Relaxed point defects in ScAl (Pm-3m)

Each is one defect in a periodic cell, named by the atoms that it adds and removes. Nearby atoms may have rearranged, and its site needn't be the most stable one. Unless it was free, the lattice is the bulk crystal's, which may come from another functional.

One Sc vacancy (Al27Sc26), relaxed in PBEsol:
53
Lattice="10.0569 0 0 0 10.0569 0 0 0 10.0569" pbc="T T T"
Al 0 0 0
Sc 3.279 0 0
Sc 6.778 0 0
Sc 0 3.279 0
Sc 3.337 3.337 0
Sc 6.72 3.337 0
Sc 3.337 6.72 0
Sc 6.72 6.72 0
Sc 0 6.778 0
Al 5.028 5.028 1.649
Al 1.69 1.69 1.69
Al 5.028 1.677 1.677
Al 8.367 1.69 1.69
Al 1.677 5.028 1.677
Al 8.38 5.028 1.677
Al 1.69 8.367 1.69
Al 5.028 8.38 1.677
Al 8.367 8.367 1.69
Sc 0 0 3.279
Sc 3.337 0 3.337
Sc 6.72 0 3.337
Sc 0 3.337 3.337
Sc 0 6.72 3.337
Sc 3.426 3.426 3.426
Sc 6.631 3.426 3.426
Sc 3.426 6.631 3.426
Sc 6.631 6.631 3.426
Al 5.028 1.649 5.028
Al 1.677 1.677 5.028
Al 8.38 1.677 5.028
Al 1.649 5.028 5.028
Al 8.407 5.028 5.028
Al 1.677 8.38 5.028
Al 5.028 8.407 5.028
Al 8.38 8.38 5.028
Sc 3.426 3.426 6.631
Sc 6.631 3.426 6.631
Sc 3.426 6.631 6.631
Sc 6.631 6.631 6.631
Sc 3.337 0 6.72
Sc 6.72 0 6.72
Sc 0 3.337 6.72
Sc 0 6.72 6.72
Sc 0 0 6.778
Al 1.69 1.69 8.367
Al 5.028 1.677 8.38
Al 8.367 1.69 8.367
Al 1.677 5.028 8.38
Al 5.028 5.028 8.407
Al 8.38 5.028 8.38
Al 1.69 8.367 8.367
Al 5.028 8.38 8.38
Al 8.367 8.367 8.367
